Relaxed crystal structures

LaCu5Si (I4/mcm), relaxed in r2SCAN:
{"group": "I4/mcm", "cell": {"a": 5.856, "c": 12.839}, "sites": [["La", "4c", 0, 0, 0], ["Cu", "4d", 0, 0.5, 0], ["Cu", "16l", 0.1514, 0.6514, 0.1742], ["Si", "4a", 0, 0, 0.25]]}

LaCu5Si (Pnma), relaxed in r2SCAN:
{"group": "Pnma", "cell": {"a": 8.097, "b": 5.348, "c": 9.81}, "sites": [["La", "4c", 0.2844, 0.25, 0.5693], ["Cu", "8d", 0.051, 0.5001, 0.3284], ["Cu", "4c", 0.1529, 0.25, 0.8555], ["Cu", "4c", 0.3183, 0.25, 0.2642], ["Cu", "4c", 0.0792, 0.25, 0.1118], ["Si", "4c", 0.3732, 0.25, 0.0157]]}

LaCu5Si (Pnma), relaxed in r2SCAN:
{"group": "Pnma", "cell": {"a": 7.952, "b": 5.03, "c": 10.384}, "sites": [["La", "4c", 0.2603, 0.25, 0.5582], ["Cu", "8d", 0.0693, 0.5047, 0.3116], ["Cu", "4c", 0.1459, 0.25, 0.8577], ["Si", "4c", 0.3259, 0.25, 0.2512], ["Cu", "4c", 0.0649, 0.25, 0.1011], ["Cu", "4c", 0.3934, 0.25, 0.0186]]}

LaCu5Si (C2/m), relaxed in r2SCAN:
{"group": "I2/m", "cell": {"a": 4.16, "b": 4.139, "c": 25.397, "beta": 90.33}, "sites": [["La", "4i", 0.7487, 0, 0.0748], ["Cu", "4i", 0.7505, 0, 0.5264], ["Si", "4i", 0.7601, 0, 0.6225], ["Cu", "4i", 0.2653, 0, 0.6692], ["Cu", "4i", 0.229, 0, 0.1697], ["Cu", "4i", 0.7716, 0, 0.7234], ["Cu", "4i", 0.7267, 0, 0.2245]]}

LaCu5Si (P3), relaxed in r2SCAN:
{"group": "P3", "cell": {"a": 4.318, "c": 75.841}, "sites": [["La", "1a", 0, 0, 0.0263], ["La", "1a", 0, 0, 0.0802], ["La", "1a", 0, 0, 0.1342], ["La", "1a", 0, 0, 0.1881], ["La", "1a", 0, 0, 0.242], ["La", "1a", 0, 0, 0.2959], ["La", "1a", 0, 0, 0.3498], ["La", "1a", 0, 0, 0.4037], ["La", "1a", 0, 0, 0.4576], ["La", "1a", 0, 0, 0.5116], ["La", "1a", 0, 0, 0.5658], ["Cu", "1b", "1/3", "2/3", 0.0015], ["Cu", "1c", "2/3", "1/3", 0.0016], ["Si", "1b", "1/3", "2/3", 0.0542], ["Cu", "1c", "2/3", "1/3", 0.053], ["Cu", "1b", "1/3", "2/3", 0.1071], ["Si", "1c", "2/3", "1/3", 0.1077], ["Si", "1b", "1/3", "2/3", 0.1614], ["Cu", "1c", "2/3", "1/3", 0.1611], ["Cu", "1b", "1/3", "2/3", 0.215], ["Si", "1c", "2/3", "1/3", 0.2152], ["Si", "1b", "1/3", "2/3", 0.2689], ["Cu", "1c", "2/3", "1/3", 0.2689], ["Cu", "1b", "1/3", "2/3", 0.3228], ["Si", "1c", "2/3", "1/3", 0.3227], ["Si", "1b", "1/3", "2/3", 0.3765], ["Cu", "1c", "2/3", "1/3", 0.3767], ["Cu", "1b", "1/3", "2/3", 0.4307], ["Si", "1c", "2/3", "1/3", 0.4302], ["Si", "1b", "1/3", "2/3", 0.484], ["Cu", "1c", "2/3", "1/3", 0.4847], ["Cu", "1b", "1/3", "2/3", 0.5387], ["Si", "1c", "2/3", "1/3", 0.5377], ["Si", "1b", "1/3", "2/3", 0.5913], ["Cu", "1c", "2/3", "1/3", 0.5909], ["Cu", "3d", 0.328, -0.0038, 0.6174], ["Cu", "3d", 0.6686, 0.0021, 0.645], ["Cu", "1a", 0, 0, 0.6725], ["Cu", "1b", "1/3", "2/3", 0.6723], ["Cu", "1c", "2/3", "1/3", 0.6726], ["Cu", "3d", 0.3329, -0.0006, 0.7], ["Cu", "3d", 0.6668, 0.0004, 0.7275], ["Cu", "1a", 0, 0, 0.755], ["Cu", "1b", "1/3", "2/3", 0.755], ["Cu", "1c", "2/3", "1/3", 0.7551], ["Cu", "3d", 0.3332, -0.0002, 0.7826], ["Cu", "3d", 0.6667, 0.0002, 0.8101], ["Cu", "1a", 0, 0, 0.8376], ["Cu", "1b", "1/3", "2/3", 0.8376], ["Cu", "1c", "2/3", "1/3", 0.8376], ["Cu", "3d", 0.3335, 0.0001, 0.8651], ["Cu", "3d", 0.6667, 0, 0.8926], ["Cu", "1a", 0, 0, 0.9202], ["Cu", "1b", "1/3", "2/3", 0.9201], ["Cu", "1c", "2/3", "1/3", 0.9201], ["Cu", "3d", 0.3337, 0, 0.9476], ["Cu", "3d", 0.6698, 0.0002, 0.975]]}

LaCu5Si (C2/m), relaxed in r2SCAN:
{"group": "I2/m", "cell": {"a": 4.253, "b": 4.193, "c": 123.315, "beta": 90.3}, "sites": [["La", "4i", 0.7518, 0, 0.0152], ["La", "4i", 0.2559, 0, 0.0443], ["La", "4i", 0.7596, 0, 0.0735], ["La", "4i", 0.2618, 0, 0.1027], ["La", "4i", 0.7499, 0, 0.1318], ["Cu", "4i", 0.7509, 0, 0.5054], ["Cu", "4i", 0.2548, 0, 0.5345], ["Cu", "4i", 0.759, 0, 0.5636], ["Cu", "4i", 0.2627, 0, 0.5928], ["Cu", "4i", 0.7632, 0, 0.6219], ["Si", "4i", 0.7535, 0, 0.525], ["Si", "4i", 0.2577, 0, 0.554], ["Si", "4i", 0.7616, 0, 0.5832], ["Si", "4i", 0.2646, 0, 0.6123], ["Si", "4i", 0.7757, 0, 0.6415], ["Cu", "4i", 0.2913, 0, 0.651], ["Cu", "4i", 0.1941, 0, 0.1509], ["Cu", "4i", 0.8063, 0, 0.6616], ["Cu", "4i", 0.6824, 0, 0.1618], ["Cu", "4i", 0.313, 0, 0.6721], ["Cu", "4i", 0.1745, 0, 0.1721], ["Cu", "4i", 0.8163, 0, 0.6824], ["Cu", "4i", 0.6709, 0, 0.1825], ["Cu", "4i", 0.3193, 0, 0.6929], ["Cu", "4i", 0.1696, 0, 0.1929], ["Cu", "4i", 0.8208, 0, 0.7033], ["Cu", "4i", 0.6693, 0, 0.2033], ["Cu", "4i", 0.3221, 0, 0.7137], ["Cu", "4i", 0.17, 0, 0.2137], ["Cu", "4i", 0.8236, 0, 0.724], ["Cu", "4i", 0.6708, 0, 0.224], ["Cu", "4i", 0.3248, 0, 0.7344], ["Cu", "4i", 0.1716, 0, 0.2344], ["Cu", "4i", 0.8261, 0, 0.7448], ["Cu", "4i", 0.6726, 0, 0.2448]]}

LaCu5Si (P-62m), relaxed in r2SCAN:
{"group": "P-62m", "cell": {"a": 9.628, "c": 4.171}, "sites": [["La", "3f", 0.263, 0, 0], ["Cu", "1b", 0, 0, 0.5], ["Cu", "2c", "1/3", "2/3", 0], ["Cu", "3f", 0.628, 0, 0], ["Cu", "3g", 0.4869, 0, 0.5], ["Cu", "6k", 0.237, 0.7409, 0.5], ["Si", "3g", 0.7564, 0, 0.5]]}

LaCu5Si (Cmcm), relaxed in r2SCAN:
{"group": "Cmcm", "cell": {"a": 4.952, "b": 8.502, "c": 19.821}, "sites": [["La", "4c", 0, 0.3341, 0.25], ["La", "4a", 0, 0, 0], ["Cu", "4c", 0, -0.0035, 0.25], ["Cu", "4c", 0, 0.6769, 0.25], ["Si", "8f", 0, 0.8326, 0.1437], ["Cu", "16h", 0.2498, 0.0821, 0.144], ["Cu", "8f", 0, 0.3393, 0.0871], ["Cu", "8f", 0, 0.6693, 0.0416]]}

LaCu5Si (P21/c), relaxed in r2SCAN:
{"group": "P2_1/c", "cell": {"a": 5.166, "b": 10.258, "c": 7.947, "beta": 95.1}, "sites": [["La", "4e", 0.2935, 0.5608, 0.2639], ["Cu", "4e", 0.4941, 0.3137, 0.0844], ["Cu", "4e", 0.9857, 0.3075, 0.0622], ["Si", "4e", 0.205, 0.8597, 0.1592], ["Cu", "4e", 0.2408, 0.2548, 0.3295], ["Cu", "4e", 0.1823, 0.0899, 0.075], ["Cu", "4e", 0.2307, 0.0176, 0.4056]]}

LaCu5Si (P3), no spin, relaxed in r2SCAN:
{"group": "P3", "cell": {"a": 4.32, "c": 14.011}, "sites": [["La", "1a", 0, 0, 0.133], ["La", "1a", 0, 0, 0.4263], ["Cu", "1b", "1/3", "2/3", -0.0029], ["Cu", "1c", "2/3", "1/3", -0.0021], ["Cu", "1b", "1/3", "2/3", 0.2774], ["Si", "1c", "2/3", "1/3", 0.2765], ["Si", "1b", "1/3", "2/3", 0.564], ["Cu", "1c", "2/3", "1/3", 0.5616], ["Cu", "3d", 0.3287, -0.0042, 0.7052], ["Cu", "3d", 0.6703, 0.0014, 0.8539]]}

LaCu5Si (Cm), no spin, relaxed in r2SCAN:
{"group": "Im", "cell": {"a": 4.219, "b": 4.192, "c": 24.745, "beta": 91.08}, "sites": [["La", "2a", 0.749, 0, 0.073], ["La", "2a", 0.2541, 0, 0.9264], ["Cu", "2a", 0.7542, 0, 0.523], ["Si", "2a", 0.2525, 0, 0.4762], ["Si", "2a", 0.7732, 0, 0.6209], ["Cu", "2a", 0.2306, 0, 0.3794], ["Cu", "2a", 0.2901, 0, 0.6693], ["Cu", "2a", 0.711, 0, 0.3269], ["Cu", "2a", 0.211, 0, 0.1692], ["Cu", "2a", 0.8209, 0, 0.8263], ["Cu", "2a", 0.8069, 0, 0.7224], ["Cu", "2a", 0.2042, 0, 0.2761], ["Cu", "2a", 0.7056, 0, 0.2234], ["Cu", "2a", 0.3168, 0, 0.7759]]}

LaCu5Si (C2/m), no spin, relaxed in r2SCAN:
{"group": "I2/m", "cell": {"a": 4.198, "b": 4.218, "c": 24.769, "beta": 90.92}, "sites": [["La", "4i", 0.7487, 0, 0.0731], ["Si", "4i", 0.7511, 0, 0.5251], ["Cu", "4i", 0.7763, 0, 0.6201], ["Cu", "4i", 0.2963, 0, 0.6724], ["Cu", "4i", 0.1896, 0, 0.173], ["Cu", "4i", 0.8054, 0, 0.7228], ["Cu", "4i", 0.6907, 0, 0.2234]]}

LaCuSi (Pmma), no spin, relaxed in r2SCAN:
{"group": "Pmma", "cell": {"a": 3.996, "b": 4.339, "c": 7.448}, "sites": [["La", "2e", 0.25, 0, 0.7592], ["Si", "2f", 0.25, 0.5, 0.0879], ["Cu", "2f", 0.25, 0.5, 0.409]]}

LaCu5Si (P-1), relaxed in r2SCAN:
{"group": "P-1", "cell": {"a": 4.271, "b": 8.338, "c": 31.018, "alpha": 86.17, "beta": 90.45, "gamma": 90.02}, "sites": [["La", "1a", 0, 0, 0], ["La", "1c", 0, 0.5, 0], ["La", "2i", 0.5058, 0.9709, 0.1178], ["La", "2i", 0.5056, 0.4707, 0.1178], ["La", "2i", 1.0006, 0.9397, 0.2358], ["La", "2i", 1.0008, 0.4437, 0.2359], ["Si", "2i", 0.5023, 0.2401, 0.0394], ["Cu", "2i", 0.5023, 0.7403, 0.0393], ["Cu", "2i", 0.0042, 0.2308, 0.0785], ["Si", "2i", 0.0043, 0.7308, 0.0783], ["Si", "2i", 0.009, 0.2112, 0.1575], ["Cu", "2i", 0.0081, 0.711, 0.1568], ["Cu", "2i", 0.5093, 0.2017, 0.1958], ["Si", "2i", 0.5088, 0.7017, 0.1951], ["Si", "2i", 0.5255, 0.1819, 0.2744], ["Cu", "2i", 0.5332, 0.6824, 0.2722], ["Cu", "2i", 0.0396, 0.1722, 0.3124], ["Cu", "2i", 0.0571, 0.6719, 0.3145], ["Cu", "2i", 0.4359, 0.9254, 0.3137], ["Cu", "2i", 0.4359, 0.4187, 0.3138], ["Cu", "2i", 0.561, 0.1613, 0.3557], ["Cu", "2i", 0.564, 0.6621, 0.3538], ["Cu", "2i", 0.9296, 0.9101, 0.3552], ["Cu", "2i", 0.9294, 0.4129, 0.3553], ["Cu", "2i", 0.0667, 0.1511, 0.3965], ["Cu", "2i", 0.0694, 0.6509, 0.3971], ["Cu", "2i", 0.4251, 0.9001, 0.3968], ["Cu", "2i", 0.4253, 0.402, 0.3967], ["Cu", "2i", 0.5702, 0.1409, 0.4377], ["Cu", "2i", 0.5724, 0.6406, 0.4376], ["Cu", "2i", 0.9237, 0.8905, 0.438], ["Cu", "2i", 0.9239, 0.3907, 0.438], ["Cu", "2i", 0.0737, 0.1302, 0.4794], ["Cu", "2i", 0.0748, 0.6302, 0.4795], ["Cu", "2i", 0.4244, 0.8805, 0.4794], ["Cu", "2i", 0.4243, 0.3799, 0.4795]]}

LaCu5Si (C2/m), relaxed in r2SCAN:
{"group": "C2/m", "cell": {"a": 8.333, "b": 8.355, "c": 6.581, "beta": 108.64}, "sites": [["La", "4g", 0, 0.251, 0], ["Si", "4i", 0.2931, 0, 0.1954], ["Cu", "4i", 0.8004, 0, 0.1859], ["Cu", "8j", 0.3475, 0.2463, 0.3889], ["Cu", "4i", 0.5906, 0, 0.3812], ["Cu", "4i", 0.1056, 0, 0.4064]]}

LaCu5Si (P21/m), relaxed in r2SCAN:
{"group": "P2_1/m", "cell": {"a": 4.317, "b": 4.165, "c": 36.629, "beta": 90.4}, "sites": [["La", "2e", 0.2395, 0.25, 0.3373], ["La", "2e", 0.7539, 0.25, 0.5637], ["La", "2e", 0.7563, 0.25, 0.7611], ["Cu", "2e", 0.1666, 0.25, 0.8963], ["Cu", "2e", 0.169, 0.25, 0.9654], ["Cu", "2e", 0.1703, 0.25, 0.8278], ["Cu", "2e", 0.1733, 0.25, 0.0346], ["Cu", "2e", 0.1792, 0.25, 0.1038], ["Cu", "2e", 0.1894, 0.25, 0.1726], ["Cu", "2e", 0.25, 0.25, 0.4998], ["Cu", "2e", 0.2603, 0.25, 0.6963], ["Cu", "2e", 0.6673, 0.25, 0.8606], ["Cu", "2e", 0.6676, 0.25, 0.9304], ["Cu", "2e", 0.6703, 0.25, -0.0001], ["Cu", "2e", 0.6765, 0.25, 0.0695], ["Cu", "2e", 0.6809, 0.25, 0.139], ["Cu", "2e", 0.7099, 0.25, 0.207], ["Cu", "2e", 0.7439, 0.25, 0.4012], ["Si", "2e", 0.2584, 0.25, 0.6308], ["Si", "2e", 0.7394, 0.25, 0.2721], ["Si", "2e", 0.748, 0.25, 0.4661]]}
